Hexagonal Sr2Cl3I from first principles

This crystal was derived from Sr2Br3I (P-6m2; itself a randomly generated crystal) by replacing Br by Cl.

Method
We optimised the atoms and lattice with plane-wave r2SCAN in VASP, keeping the symmetry. We then ran the hybrid HSE06@PBE (GPAW) on the result. For comparison we relaxed it with LDA (VASP).

Computing times, on virtual CPUs of a shared server
Method | k-points | One run
r2SCAN (VASP) | 6×6×2 | not given
r2SCAN (GPAW) | 6×6×2 | 3.8 min on 2 CPUs
LDA (VASP) | 6×6×2 | not given
GLLB-SC (GPAW) | 6×6×2 | 2 min on 2 CPUs
HSE06@PBE (GPAW) | 4×4×1 | 44 s on 2 CPUs
One run is the wall time to compute the 6-atom cell from scratch, at fixed geometry with those k-points, plus any analysis of its bands, orbitals and charges, which differs between methods.

A machine-learned potential finds that this structure, once disturbed, distorts and gains at least 157 meV per atom. Spin-orbit coupling is left out of the properties listed below, though the crystal holds I. The formation energy's elemental references include the I2 molecule.

Structure
data_Sr2Cl3I
_symmetry_space_group_name_H-M 'P-6m2'
_symmetry_Int_Tables_number 187
_cell_length_a 5.022
_cell_length_b 5.022
_cell_length_c 11.877
_cell_angle_alpha 90
_cell_angle_beta 90
_cell_angle_gamma 120
loop_
_atom_site_label
_atom_site_fract_x
_atom_site_fract_y
_atom_site_fract_z
Cl1 0.3333 0.6667 0.2298
Cl2 0.6667 0.3333 0
Sr1 0.6667 0.3333 0.2336
I1 0.6667 0.3333 0.5

Stability
At 0 K, LDA finds a vibration that is very soft or unstable.

Properties
Property | Method and value
Band gap (eV) | r2SCAN gives 3.50, HSE06@PBE gives 3.94, LDA gives 2.80
Formation energy (eV/atom) | r2SCAN gives −2.418, LDA gives −2.276
Volume per atom (Å³) | r2SCAN gives 43.23, LDA gives 40.04
Harmonic-mean electron mass (m_e) | r2SCAN gives 0.486, LDA gives 0.445

In r2SCAN the gap is direct; the valence edge is mainly I p; the conduction edge is mainly Sr s and Cl s. GLLB-SC in the program GPAW disagrees on the band gap, giving 6.84 eV.